Relaxed structures from a DFT study of the ligand transfer O* + BF3 → O-BF2* + F*, which hands F to a top Hf atom (originally bonded to 6 O) on bare monoclinic HfO2(-111)

They can include metastable forms and reference structures, such as a clean host or a free molecule. Learned potentials proposed many of the starting structures, and made any amorphous part.

A slab (BF3Hf36O72), relaxed in r2SCAN+rVV10 with the first 36 atoms held:
112
Lattice="11.8704 0 0 -4.9449 11.0328 0 0 0 25" pbc="T T F"
O 7.925 3.174 6
O 2.319 6.852 6
O -3.286 10.529 6
O 10.59 0.415 6.448
O 4.985 4.093 6.448
O -0.62 7.771 6.448
O 4.385 0.5 6.553
O -1.22 4.177 6.553
O 5.045 7.855 6.553
O 8.164 0.628 6.949
Hf 9.442 2.306 6.904
O 2.559 4.306 6.949
Hf 3.837 5.984 6.904
O -3.046 7.983 6.949
Hf -1.768 9.662 6.904
O 1.771 1.988 7.136
O 8.036 5.665 7.136
O 2.431 9.343 7.136
Hf 3.791 2.556 7.16
Hf -1.815 6.234 7.16
Hf 4.451 9.911 7.16
Hf 6.25 0.095 7.445
Hf 0.579 0.316 7.425
Hf 0.645 3.773 7.445
Hf 6.844 3.994 7.425
Hf 6.91 7.45 7.445
Hf 1.239 7.671 7.425
O 5.826 2.099 7.943
O 0.221 5.776 7.943
O 6.486 9.454 7.943
O -0.571 2.208 8.154
O 5.695 5.886 8.154
O 0.089 9.564 8.154
O 8.513 3.061 8.492
O 2.908 6.738 8.492
O -2.697 10.416 8.492
O 3.734 2.886 9.131
O -1.879 6.547 9.125
O 4.391 10.236 9.135
O 6.638 0.173 9.503
O 1.027 3.847 9.503
O 7.288 7.538 9.492
O 0.228 0.267 9.731
O 6.493 3.936 9.731
O 0.891 7.619 9.727
Hf 5.486 2.024 10.034
Hf -0.11 5.701 10.043
Hf 6.139 9.377 10.034
O 4.225 0.427 10.219
O 4.871 7.786 10.224
Hf -0.298 2.236 10.3
O -1.378 4.104 10.263
Hf 5.985 5.917 10.269
Hf 0.377 9.588 10.276
O 9.625 1.664 10.541
Hf 8.535 3.528 10.495
Hf 2.925 7.197 10.516
O -1.579 9.04 10.531
Hf -2.668 10.878 10.471
O 4.049 5.347 10.562
Hf 2.772 3.779 10.741
Hf -2.842 7.442 10.726
Hf 8.37 0.066 10.752
O 1.776 1.831 11.044
O 8.03 5.508 11.04
O 2.427 9.177 11.062
O 7.224 1.915 11.289
O 1.627 5.593 11.276
O -3.991 9.281 11.273
O 4.524 2.894 11.637
O -1.081 6.663 11.59
O 5.194 10.266 11.65
O -0.306 2.53 12.345
O 6.004 6.401 12.271
O 0.381 9.995 12.302
O 8.851 3.549 12.627
O -2.396 10.921 12.597
O 3.16 7.204 12.661
O 2.421 3.648 12.819
O -3.184 7.361 12.811
O 3.086 11.014 12.844
Hf 1.49 1.696 13.219
Hf 7.611 1.977 13.344
Hf 7.649 5.468 13.339
Hf -3.609 9.352 13.335
O -0.041 5.067 13.428
Hf 1.969 5.617 13.427
Hf 2.062 9.083 13.367
Hf 4.478 3.214 13.609
O 6.503 3.771 13.618
Hf -1.158 6.877 13.57
Hf 5.133 10.568 13.625
O 0.248 0.115 13.729
O 5.709 1.448 13.833
O 0.862 7.392 13.775
O 6.349 8.822 13.801
Hf -1.276 3.507 13.862
Hf 5.057 7.128 13.861
Hf -0.518 10.793 13.891
O 3.96 5.235 14.144
O -1.749 8.965 14.212
O 9.483 1.593 14.251
O 3.28 1.651 14.295
O -2.369 5.379 14.291
O 3.932 9.023 14.315
O 0.526 2.679 14.77
O 6.591 6.289 14.765
O 0.998 9.938 14.786
F 1.572 4.728 15.434
B 0.694 3.576 15.844
F -0.654 4.149 15.977
F 1.162 3.121 17.013

A slab (BF3Hf36O72), relaxed in r2SCAN+rVV10 with the first 36 atoms held:
112
Lattice="11.8704 0 0 -4.9449 11.0328 0 0 0 25" pbc="T T F"
O 7.925 3.174 6
O 2.319 6.852 6
O -3.286 10.529 6
O 10.59 0.415 6.448
O 4.985 4.093 6.448
O -0.62 7.771 6.448
O 4.385 0.5 6.553
O -1.22 4.177 6.553
O 5.045 7.855 6.553
O 8.164 0.628 6.949
Hf 9.442 2.306 6.904
O 2.559 4.306 6.949
Hf 3.837 5.984 6.904
O -3.046 7.983 6.949
Hf -1.768 9.662 6.904
O 1.771 1.988 7.136
O 8.036 5.665 7.136
O 2.431 9.343 7.136
Hf 3.791 2.556 7.16
Hf -1.815 6.234 7.16
Hf 4.451 9.911 7.16
Hf 6.25 0.095 7.445
Hf 0.579 0.316 7.425
Hf 0.645 3.773 7.445
Hf 6.844 3.994 7.425
Hf 6.91 7.45 7.445
Hf 1.239 7.671 7.425
O 5.826 2.099 7.943
O 0.221 5.776 7.943
O 6.486 9.454 7.943
O -0.571 2.208 8.154
O 5.695 5.886 8.154
O 0.089 9.564 8.154
O 8.513 3.061 8.492
O 2.908 6.738 8.492
O -2.697 10.416 8.492
O 3.733 2.893 9.122
O -1.871 6.556 9.13
O 4.395 10.249 9.132
O 6.639 0.179 9.499
O 1.02 3.861 9.496
O 7.302 7.524 9.498
O 0.222 0.265 9.734
O 6.497 3.938 9.734
O 0.89 7.623 9.727
Hf 5.487 2.023 10.032
Hf -0.119 5.703 10.03
Hf 6.15 9.374 10.023
O 4.217 0.429 10.201
O -1.391 4.105 10.238
O 4.882 7.782 10.188
Hf -0.287 2.243 10.295
Hf 5.982 5.907 10.277
Hf 0.372 9.594 10.273
Hf 8.54 3.512 10.519
Hf 2.94 7.225 10.493
Hf -2.674 10.898 10.492
O 9.642 1.662 10.578
O 4.039 5.353 10.569
O -1.574 9.025 10.557
Hf 2.762 3.762 10.726
Hf -2.836 7.433 10.734
Hf 8.367 0.079 10.752
O 1.757 1.844 11.039
O 8.048 5.486 11.068
O 2.426 9.201 11.055
O 7.213 1.92 11.283
O 1.618 5.606 11.268
O -3.989 9.28 11.268
O 4.488 2.894 11.612
O -1.07 6.592 11.634
O 5.178 10.218 11.635
O -0.286 2.685 12.315
O 6.017 6.391 12.278
O 0.381 10.029 12.284
O 3.235 7.24 12.6
O -2.383 10.916 12.605
O 8.844 3.503 12.726
O 2.421 3.691 12.819
O -3.176 7.371 12.81
O 8.063 0.023 12.855
Hf 1.394 1.78 13.346
Hf 7.689 5.448 13.344
Hf 2.029 5.703 13.315
Hf -3.585 9.356 13.321
Hf 7.535 2 13.383
Hf 2.069 9.153 13.356
O 6.435 3.799 13.546
Hf 4.426 3.223 13.582
Hf -1.134 6.956 13.598
Hf 5.17 10.467 13.602
O 0.235 0.085 13.672
O 5.625 1.468 13.681
O 0.907 7.483 13.664
O 0.112 5.192 13.814
O 6.378 8.779 13.811
Hf -1.118 3.591 13.933
Hf 5.08 7.104 13.876
Hf -0.549 10.83 13.859
O 3.869 5.282 14.22
O -1.732 8.962 14.224
O 9.587 1.433 14.333
O 3.255 1.68 14.321
O -2.309 5.447 14.287
O 3.94 8.987 14.32
O 0.397 2.653 14.776
O 6.605 6.246 14.772
O 0.999 10.008 14.763
F 7.748 2.024 15.575
B 9.218 1.803 15.665
F 9.736 3.136 15.881
F 9.516 0.95 16.654

A slab (BF3Hf36O72), relaxed in r2SCAN+rVV10 with the first 36 atoms held:
112
Lattice="11.8704 0 0 -4.9449 11.0328 0 0 0 25" pbc="T T F"
O 7.925 3.174 6
O 2.319 6.852 6
O -3.286 10.529 6
O 10.59 0.415 6.448
O 4.985 4.093 6.448
O -0.62 7.771 6.448
O 4.385 0.5 6.553
O -1.22 4.177 6.553
O 5.045 7.855 6.553
O 8.164 0.628 6.949
Hf 9.442 2.306 6.904
O 2.559 4.306 6.949
Hf 3.837 5.984 6.904
O -3.046 7.983 6.949
Hf -1.768 9.662 6.904
O 1.771 1.988 7.136
O 8.036 5.665 7.136
O 2.431 9.343 7.136
Hf 3.791 2.556 7.16
Hf -1.815 6.234 7.16
Hf 4.451 9.911 7.16
Hf 6.25 0.095 7.445
Hf 0.579 0.316 7.425
Hf 0.645 3.773 7.445
Hf 6.844 3.994 7.425
Hf 6.91 7.45 7.445
Hf 1.239 7.671 7.425
O 5.826 2.099 7.943
O 0.221 5.776 7.943
O 6.486 9.454 7.943
O -0.571 2.208 8.154
O 5.695 5.886 8.154
O 0.089 9.564 8.154
O 8.513 3.061 8.492
O 2.908 6.738 8.492
O -2.697 10.416 8.492
O 3.732 2.885 9.125
O -1.866 6.572 9.128
O 4.394 10.257 9.14
O 6.645 0.178 9.503
O 1.024 3.857 9.492
O 7.297 7.533 9.497
O 0.223 0.264 9.733
O 6.494 3.934 9.737
O 0.893 7.626 9.734
Hf 5.49 2.019 10.034
Hf -0.121 5.701 10.03
Hf 6.141 9.38 10.036
O 4.216 0.43 10.202
O -1.397 4.11 10.203
O 4.878 7.783 10.194
Hf -0.287 2.24 10.272
Hf 5.979 5.911 10.271
Hf 0.378 9.598 10.275
Hf 8.537 3.527 10.511
Hf 2.936 7.221 10.495
Hf -2.672 10.893 10.494
O 9.648 1.67 10.595
O 4.033 5.349 10.555
O -1.569 9.026 10.568
Hf 2.764 3.759 10.727
Hf -2.839 7.433 10.733
Hf 8.383 0.074 10.781
O 1.757 1.836 11.044
O 8.038 5.508 11.04
O 2.43 9.205 11.071
O 7.213 1.907 11.295
O 1.61 5.593 11.267
O -3.988 9.277 11.274
O 4.502 2.905 11.62
O -1.082 6.571 11.642
O 5.179 10.216 11.662
O -0.247 2.759 12.274
O 6.004 6.36 12.28
O 0.386 10.047 12.282
O 3.229 7.213 12.584
O -2.389 10.919 12.613
O 8.805 3.561 12.657
O 2.426 3.688 12.823
O -3.18 7.361 12.82
O 8.087 0.025 12.912
Hf 1.399 1.782 13.345
Hf 7.685 5.456 13.341
Hf 2.023 5.697 13.314
Hf -3.591 9.356 13.323
Hf 7.536 2.026 13.374
Hf 2.067 9.149 13.357
Hf 4.427 3.218 13.594
O 6.446 3.794 13.636
Hf -1.137 6.943 13.607
O 0.895 7.489 13.63
O 0.224 0.094 13.672
O 5.621 1.466 13.68
Hf 5.163 10.452 13.67
O 0.117 5.207 13.843
O 6.371 8.78 13.813
Hf -1.122 3.583 13.857
Hf 5.065 7.086 13.877
Hf -0.545 10.828 13.86
O 9.612 1.686 14.204
O 3.865 5.279 14.231
O -1.737 8.954 14.222
O 3.244 1.686 14.33
O -2.314 5.402 14.307
O 3.93 8.92 14.298
O 0.357 2.654 14.756
O 6.611 6.26 14.773
O 0.986 9.99 14.766
F 7.781 1.539 15.552
B 9.254 1.456 15.574
F 9.625 0.108 15.859
F 9.739 2.368 16.451

A slab (BF3Hf36O72), relaxed in r2SCAN+rVV10 with the first 36 atoms held:
112
Lattice="11.8704 0 0 -4.9449 11.0328 0 0 0 25" pbc="T T F"
O 7.925 3.174 6
O 2.319 6.852 6
O -3.286 10.529 6
O 10.59 0.415 6.448
O 4.985 4.093 6.448
O -0.62 7.771 6.448
O 4.385 0.5 6.553
O -1.22 4.177 6.553
O 5.045 7.855 6.553
O 8.164 0.628 6.949
Hf 9.442 2.306 6.904
O 2.559 4.306 6.949
Hf 3.837 5.984 6.904
O -3.046 7.983 6.949
Hf -1.768 9.662 6.904
O 1.771 1.988 7.136
O 8.036 5.665 7.136
O 2.431 9.343 7.136
Hf 3.791 2.556 7.16
Hf -1.815 6.234 7.16
Hf 4.451 9.911 7.16
Hf 6.25 0.095 7.445
Hf 0.579 0.316 7.425
Hf 0.645 3.773 7.445
Hf 6.844 3.994 7.425
Hf 6.91 7.45 7.445
Hf 1.239 7.671 7.425
O 5.826 2.099 7.943
O 0.221 5.776 7.943
O 6.486 9.454 7.943
O -0.571 2.208 8.154
O 5.695 5.886 8.154
O 0.089 9.564 8.154
O 8.513 3.061 8.492
O 2.908 6.738 8.492
O -2.697 10.416 8.492
O 3.746 2.909 9.114
O -1.863 6.585 9.131
O 4.392 10.259 9.144
O 6.644 0.175 9.503
O 1.035 3.861 9.492
O 7.299 7.551 9.498
O 0.232 0.267 9.741
O 6.481 3.941 9.736
O 0.889 7.628 9.731
Hf 5.509 2.017 10.038
Hf -0.119 5.703 10.029
Hf 6.13 9.392 10.047
O 4.211 0.423 10.169
O -1.389 4.11 10.177
O 4.868 7.791 10.176
Hf -0.307 2.256 10.279
Hf 5.994 5.928 10.283
Hf 0.378 9.603 10.275
Hf 8.522 3.537 10.496
Hf 2.935 7.233 10.503
Hf -2.663 10.868 10.469
O 9.653 1.673 10.566
O 4.056 5.356 10.607
O -1.568 9.027 10.589
Hf 2.785 3.783 10.692
Hf -2.846 7.424 10.745
Hf 8.375 0.095 10.792
O 1.777 1.836 11.021
O 8.036 5.526 11.018
O 2.41 9.2 11.064
O 7.239 1.917 11.278
O 1.617 5.607 11.27
O -3.989 9.277 11.301
O 4.439 2.807 11.602
O -1.08 6.554 11.649
O 5.182 10.244 11.68
O -0.201 2.756 12.305
O 6.057 6.509 12.26
O 0.384 10.112 12.289
O 8.912 3.609 12.562
O 3.222 7.252 12.611
O -2.434 10.959 12.614
O 2.431 3.689 12.8
O -3.172 7.35 12.843
O 3.04 11.026 12.888
Hf 1.56 1.791 13.153
O 6.404 3.863 13.167
Hf 2.002 5.678 13.325
Hf 2.062 9.138 13.348
Hf -3.575 9.325 13.35
Hf 7.628 2.083 13.42
Hf 7.689 5.441 13.359
Hf 4.496 3.275 13.549
Hf -1.118 6.89 13.614
O 0.883 7.444 13.644
Hf 5.055 10.545 13.686
O 0.279 0.174 13.775
O 5.714 1.548 13.914
O 9.625 1.54 13.902
Hf -1.304 3.442 13.854
O 0.141 5.049 13.902
Hf 5.092 7.153 13.856
O 6.386 8.845 13.862
Hf -0.499 10.865 13.893
O 3.879 5.277 14.184
O -1.706 8.956 14.18
O 3.277 1.722 14.253
O -2.285 5.382 14.283
O 3.899 8.992 14.345
O 6.566 6.211 14.765
O 0.98 9.965 14.781
O 0.212 2.237 14.868
F 8.151 3.252 15.011
B 0.176 0.831 15.159
F 10.841 0.248 15.703
F 1.239 0.37 15.914

A slab (BF3Hf36O72), relaxed in r2SCAN+rVV10 with the first 36 atoms held:
112
Lattice="11.8704 0 0 -4.9449 11.0328 0 0 0 25" pbc="T T F"
O 7.925 3.174 6
O 2.319 6.852 6
O -3.286 10.529 6
O 10.59 0.415 6.448
O 4.985 4.093 6.448
O -0.62 7.771 6.448
O 4.385 0.5 6.553
O -1.22 4.177 6.553
O 5.045 7.855 6.553
O 8.164 0.628 6.949
Hf 9.442 2.306 6.904
O 2.559 4.306 6.949
Hf 3.837 5.984 6.904
O -3.046 7.983 6.949
Hf -1.768 9.662 6.904
O 1.771 1.988 7.136
O 8.036 5.665 7.136
O 2.431 9.343 7.136
Hf 3.791 2.556 7.16
Hf -1.815 6.234 7.16
Hf 4.451 9.911 7.16
Hf 6.25 0.095 7.445
Hf 0.579 0.316 7.425
Hf 0.645 3.773 7.445
Hf 6.844 3.994 7.425
Hf 6.91 7.45 7.445
Hf 1.239 7.671 7.425
O 5.826 2.099 7.943
O 0.221 5.776 7.943
O 6.486 9.454 7.943
O -0.571 2.208 8.154
O 5.695 5.886 8.154
O 0.089 9.564 8.154
O 8.513 3.061 8.492
O 2.908 6.738 8.492
O -2.697 10.416 8.492
O 3.735 2.887 9.13
O -1.878 6.54 9.129
O 4.393 10.242 9.13
O 6.637 0.177 9.5
O 1.027 3.854 9.508
O 7.291 7.537 9.494
O 0.228 0.272 9.736
O 6.491 3.938 9.731
O 0.886 7.613 9.727
Hf 5.487 2.023 10.03
Hf -0.113 5.7 10.039
Hf 6.141 9.382 10.032
O 4.226 0.425 10.213
O 4.871 7.788 10.209
Hf -0.3 2.244 10.333
O -1.379 4.101 10.275
Hf 5.983 5.919 10.267
Hf 0.378 9.588 10.275
Hf 8.536 3.528 10.504
Hf 2.928 7.206 10.509
O -1.577 9.03 10.534
Hf -2.667 10.873 10.465
O 9.627 1.669 10.559
O 4.043 5.349 10.563
Hf 8.369 0.068 10.744
Hf 2.774 3.778 10.736
Hf -2.842 7.439 10.73
O 1.789 1.829 11.034
O 8.028 5.506 11.041
O 2.421 9.179 11.041
O 7.224 1.921 11.283
O 1.617 5.594 11.293
O -3.99 9.29 11.267
O 4.52 2.89 11.633
O -1.076 6.628 11.61
O 5.186 10.261 11.64
O 5.998 6.407 12.266
O 0.373 9.995 12.299
O -0.272 2.54 12.38
O 3.174 7.219 12.641
O -2.389 10.929 12.593
O 8.833 3.559 12.66
O 2.424 3.653 12.817
O -3.191 7.38 12.796
O 3.053 10.997 12.816
Hf 1.489 1.685 13.185
Hf 7.608 1.967 13.335
Hf 7.642 5.471 13.333
Hf -3.612 9.355 13.332
Hf 1.98 5.634 13.391
Hf 2.067 9.097 13.359
Hf 4.48 3.217 13.601
O 6.49 3.771 13.619
Hf -1.15 6.905 13.582
Hf 5.124 10.574 13.613
O 0.252 0.118 13.722
O 0.002 5.086 13.651
O 0.882 7.411 13.748
O 5.697 1.449 13.822
O 6.355 8.821 13.802
Hf 5.06 7.143 13.859
Hf -0.517 10.799 13.891
Hf -1.331 3.531 13.97
O 9.478 1.52 14.167
O 3.932 5.249 14.154
O -1.75 8.969 14.216
O 3.271 1.669 14.313
O -2.381 5.441 14.25
O 3.93 9.027 14.314
O 0.618 2.668 14.835
O 6.577 6.286 14.762
O 0.997 9.944 14.783
F 1.72 4.566 15.636
B 1.148 3.331 15.856
F -1.521 3.559 15.899
F 1.26 2.904 17.089

A slab (BF3Hf36O72), relaxed in r2SCAN+rVV10 with the first 36 atoms held:
112
Lattice="11.8704 0 0 -4.9449 11.0328 0 0 0 25" pbc="T T F"
O 7.925 3.174 6
O 2.319 6.852 6
O -3.286 10.529 6
O 10.59 0.415 6.448
O 4.985 4.093 6.448
O -0.62 7.771 6.448
O 4.385 0.5 6.553
O -1.22 4.177 6.553
O 5.045 7.855 6.553
O 8.164 0.628 6.949
Hf 9.442 2.306 6.904
O 2.559 4.306 6.949
Hf 3.837 5.984 6.904
O -3.046 7.983 6.949
Hf -1.768 9.662 6.904
O 1.771 1.988 7.136
O 8.036 5.665 7.136
O 2.431 9.343 7.136
Hf 3.791 2.556 7.16
Hf -1.815 6.234 7.16
Hf 4.451 9.911 7.16
Hf 6.25 0.095 7.445
Hf 0.579 0.316 7.425
Hf 0.645 3.773 7.445
Hf 6.844 3.994 7.425
Hf 6.91 7.45 7.445
Hf 1.239 7.671 7.425
O 5.826 2.099 7.943
O 0.221 5.776 7.943
O 6.486 9.454 7.943
O -0.571 2.208 8.154
O 5.695 5.886 8.154
O 0.089 9.564 8.154
O 8.513 3.061 8.492
O 2.908 6.738 8.492
O -2.697 10.416 8.492
O 3.751 2.901 9.12
O -1.875 6.561 9.135
O 4.396 10.251 9.127
O 6.635 0.179 9.496
O 1.031 3.867 9.498
O 7.301 7.54 9.502
O 6.498 3.942 9.733
O 0.877 7.613 9.727
O 0.223 0.266 9.754
Hf 5.492 2.02 10.028
Hf -0.12 5.707 10.033
Hf 6.145 9.385 10.053
O 4.216 0.428 10.208
O -1.384 4.103 10.22
O 4.874 7.784 10.187
Hf -0.293 2.257 10.332
Hf 5.989 5.923 10.269
Hf 0.374 9.594 10.271
Hf 8.547 3.537 10.504
Hf 2.934 7.22 10.5
Hf -2.677 10.857 10.474
O 9.645 1.67 10.595
O 4.046 5.356 10.557
O -1.574 9.023 10.556
Hf 8.378 0.062 10.738
Hf 2.787 3.789 10.697
Hf -2.845 7.439 10.753
O 1.818 1.834 10.976
O 8.033 5.515 11.048
O 2.401 9.183 11.028
O 7.233 1.922 11.268
O 1.614 5.594 11.279
O -3.991 9.283 11.302
O 4.531 2.899 11.628
O -1.085 6.571 11.649
O 5.126 10.201 11.643
O -0.181 2.697 12.346
O 5.992 6.388 12.275
O 0.363 10.038 12.29
O 3.206 7.229 12.608
O -2.425 10.944 12.628
O 8.853 3.587 12.653
O 2.45 3.669 12.793
O -3.202 7.385 12.83
O 3.011 10.977 12.819
Hf 1.588 1.785 13.125
Hf 7.603 1.99 13.303
Hf 7.673 5.473 13.334
Hf 1.995 5.652 13.339
Hf 2.032 9.093 13.34
Hf -3.606 9.343 13.408
O 0.109 0.166 13.457
Hf 4.512 3.24 13.599
O 6.506 3.785 13.615
Hf -1.136 6.901 13.617
Hf 4.98 10.533 13.644
O 0.876 7.409 13.658
O 5.715 1.456 13.835
O 6.334 8.828 13.816
O 0.138 5.026 13.92
Hf 5.072 7.142 13.872
Hf -0.518 10.817 13.893
Hf -1.301 3.48 14.011
O 9.449 1.53 14.054
O 3.867 5.258 14.209
O -2.339 5.414 14.249
O -1.684 8.91 14.169
O 3.322 1.713 14.263
O 3.864 8.974 14.343
O 6.587 6.275 14.764
O 0.978 9.93 14.778
B 0.222 0.606 14.889
O 0.457 1.975 14.869
F -3.583 10.755 15.308
F 10.971 0.073 15.586
F 10.217 3.4 15.888

A slab (BF3Hf36O72), relaxed in r2SCAN+rVV10 with the first 36 atoms held:
112
Lattice="11.8704 0 0 -4.9449 11.0328 0 0 0 25" pbc="T T F"
O 7.925 3.174 6
O 2.319 6.852 6
O -3.286 10.529 6
O 10.59 0.415 6.448
O 4.985 4.093 6.448
O -0.62 7.771 6.448
O 4.385 0.5 6.553
O -1.22 4.177 6.553
O 5.045 7.855 6.553
O 8.164 0.628 6.949
Hf 9.442 2.306 6.904
O 2.559 4.306 6.949
Hf 3.837 5.984 6.904
O -3.046 7.983 6.949
Hf -1.768 9.662 6.904
O 1.771 1.988 7.136
O 8.036 5.665 7.136
O 2.431 9.343 7.136
Hf 3.791 2.556 7.16
Hf -1.815 6.234 7.16
Hf 4.451 9.911 7.16
Hf 6.25 0.095 7.445
Hf 0.579 0.316 7.425
Hf 0.645 3.773 7.445
Hf 6.844 3.994 7.425
Hf 6.91 7.45 7.445
Hf 1.239 7.671 7.425
O 5.826 2.099 7.943
O 0.221 5.776 7.943
O 6.486 9.454 7.943
O -0.571 2.208 8.154
O 5.695 5.886 8.154
O 0.089 9.564 8.154
O 8.513 3.061 8.492
O 2.908 6.738 8.492
O -2.697 10.416 8.492
O 3.739 2.909 9.119
O -1.865 6.579 9.131
O 4.394 10.263 9.135
O 6.644 0.178 9.5
O 1.031 3.858 9.497
O 7.301 7.545 9.496
O 0.231 0.273 9.732
O 6.48 3.943 9.732
O 0.896 7.631 9.733
Hf 5.503 2.02 10.04
Hf -0.12 5.704 10.028
Hf 6.138 9.389 10.027
O 4.213 0.423 10.152
O -1.388 4.11 10.201
O 4.87 7.79 10.167
Hf -0.304 2.257 10.292
Hf 5.991 5.926 10.285
Hf 0.378 9.605 10.275
Hf 8.514 3.534 10.495
Hf 2.94 7.234 10.501
Hf -2.661 10.877 10.467
O 9.652 1.675 10.571
O 4.056 5.352 10.619
O -1.561 9.028 10.589
Hf 2.776 3.773 10.713
Hf -2.847 7.428 10.748
Hf 8.364 0.108 10.775
O 1.756 1.831 11.043
O 8.035 5.519 11.032
O 2.428 9.208 11.067
O 7.23 1.926 11.281
O 1.62 5.61 11.267
O -3.984 9.284 11.28
O 4.428 2.791 11.611
O -1.077 6.57 11.639
O 5.182 10.244 11.644
O -0.225 2.737 12.343
O 6.062 6.534 12.26
O 0.424 10.145 12.279
O 8.91 3.567 12.57
O 3.234 7.259 12.615
O -2.362 10.956 12.589
O 2.419 3.684 12.814
O -3.167 7.367 12.837
O 8.047 0.054 12.878
Hf 1.523 1.718 13.188
O 6.388 3.867 13.156
Hf 2.001 5.686 13.316
Hf 2.103 9.166 13.341
Hf -3.577 9.364 13.329
Hf 7.663 5.452 13.366
Hf 7.635 2.083 13.454
O 0.281 0.144 13.64
Hf 4.475 3.272 13.556
Hf -1.114 6.926 13.597
O 0.898 7.482 13.62
Hf 5.164 10.589 13.606
Hf -1.327 3.511 13.845
O 5.718 1.567 13.929
O 0.111 5.119 13.869
Hf 5.087 7.179 13.852
O 6.409 8.844 13.897
Hf -0.486 10.866 13.884
O 9.705 1.541 14.121
O 3.872 5.283 14.19
O -1.701 8.992 14.193
O 3.261 1.693 14.288
O -2.298 5.404 14.262
O 3.952 9.044 14.31
O 6.551 6.217 14.77
O 1.016 9.983 14.771
O 0.406 2.585 14.886
F 8.113 3.306 15.009
B 0.269 2.048 16.103
F 1.039 1.062 16.546
F -0.678 2.499 16.924

A slab (BF3Hf36O72), relaxed in r2SCAN+rVV10 with the first 36 atoms held:
112
Lattice="11.8704 0 0 -4.9449 11.0328 0 0 0 25" pbc="T T F"
O 7.925 3.174 6
O 2.319 6.852 6
O -3.286 10.529 6
O 10.59 0.415 6.448
O 4.985 4.093 6.448
O -0.62 7.771 6.448
O 4.385 0.5 6.553
O -1.22 4.177 6.553
O 5.045 7.855 6.553
O 8.164 0.628 6.949
Hf 9.442 2.306 6.904
O 2.559 4.306 6.949
Hf 3.837 5.984 6.904
O -3.046 7.983 6.949
Hf -1.768 9.662 6.904
O 1.771 1.988 7.136
O 8.036 5.665 7.136
O 2.431 9.343 7.136
Hf 3.791 2.556 7.16
Hf -1.815 6.234 7.16
Hf 4.451 9.911 7.16
Hf 6.25 0.095 7.445
Hf 0.579 0.316 7.425
Hf 0.645 3.773 7.445
Hf 6.844 3.994 7.425
Hf 6.91 7.45 7.445
Hf 1.239 7.671 7.425
O 5.826 2.099 7.943
O 0.221 5.776 7.943
O 6.486 9.454 7.943
O -0.571 2.208 8.154
O 5.695 5.886 8.154
O 0.089 9.564 8.154
O 8.513 3.061 8.492
O 2.908 6.738 8.492
O -2.697 10.416 8.492
O 3.735 2.888 9.13
O -1.878 6.54 9.129
O 4.393 10.242 9.13
O 6.637 0.177 9.5
O 1.027 3.854 9.508
O 7.291 7.537 9.494
O 0.228 0.272 9.736
O 6.492 3.938 9.731
O 0.886 7.613 9.727
Hf 5.487 2.023 10.03
Hf -0.113 5.7 10.039
Hf 6.141 9.382 10.032
O 4.226 0.425 10.212
O 4.87 7.788 10.209
Hf -0.3 2.244 10.333
O -1.378 4.101 10.274
Hf 5.983 5.919 10.267
Hf 0.378 9.588 10.275
Hf 8.536 3.528 10.504
Hf 2.928 7.206 10.509
O -1.577 9.03 10.534
Hf -2.667 10.873 10.465
O 9.627 1.669 10.559
O 4.043 5.349 10.563
Hf 8.369 0.068 10.744
Hf 2.774 3.778 10.736
Hf -2.842 7.439 10.73
O 1.789 1.829 11.034
O 8.028 5.506 11.042
O 2.421 9.179 11.041
O 7.224 1.921 11.283
O 1.617 5.594 11.293
O -3.99 9.29 11.267
O 4.52 2.89 11.633
O -1.076 6.628 11.61
O 5.187 10.262 11.64
O 5.998 6.407 12.266
O 0.373 9.995 12.299
O -0.272 2.539 12.38
O 3.174 7.219 12.641
O -2.389 10.929 12.593
O 8.833 3.559 12.66
O 2.424 3.653 12.817
O -3.191 7.38 12.797
O 3.053 10.997 12.816
Hf 1.489 1.685 13.184
Hf 7.608 1.967 13.335
Hf 7.642 5.471 13.333
Hf -3.612 9.355 13.332
Hf 1.98 5.634 13.392
Hf 2.067 9.097 13.359
Hf 4.48 3.217 13.601
O 6.49 3.772 13.618
Hf -1.15 6.905 13.582
Hf 5.124 10.574 13.613
O 0.252 0.119 13.722
O 0.002 5.086 13.651
O 0.882 7.411 13.748
O 5.697 1.449 13.823
O 6.355 8.821 13.803
Hf 5.06 7.143 13.86
Hf -0.517 10.799 13.891
Hf -1.331 3.531 13.97
O 9.478 1.52 14.166
O 3.932 5.249 14.154
O -1.75 8.969 14.217
O 3.271 1.669 14.313
O -2.381 5.441 14.25
O 3.93 9.027 14.314
O 0.618 2.668 14.835
O 6.577 6.286 14.762
O 0.997 9.944 14.783
F 1.719 4.567 15.635
B 1.147 3.331 15.856
F -1.519 3.56 15.9
F 1.258 2.905 17.09
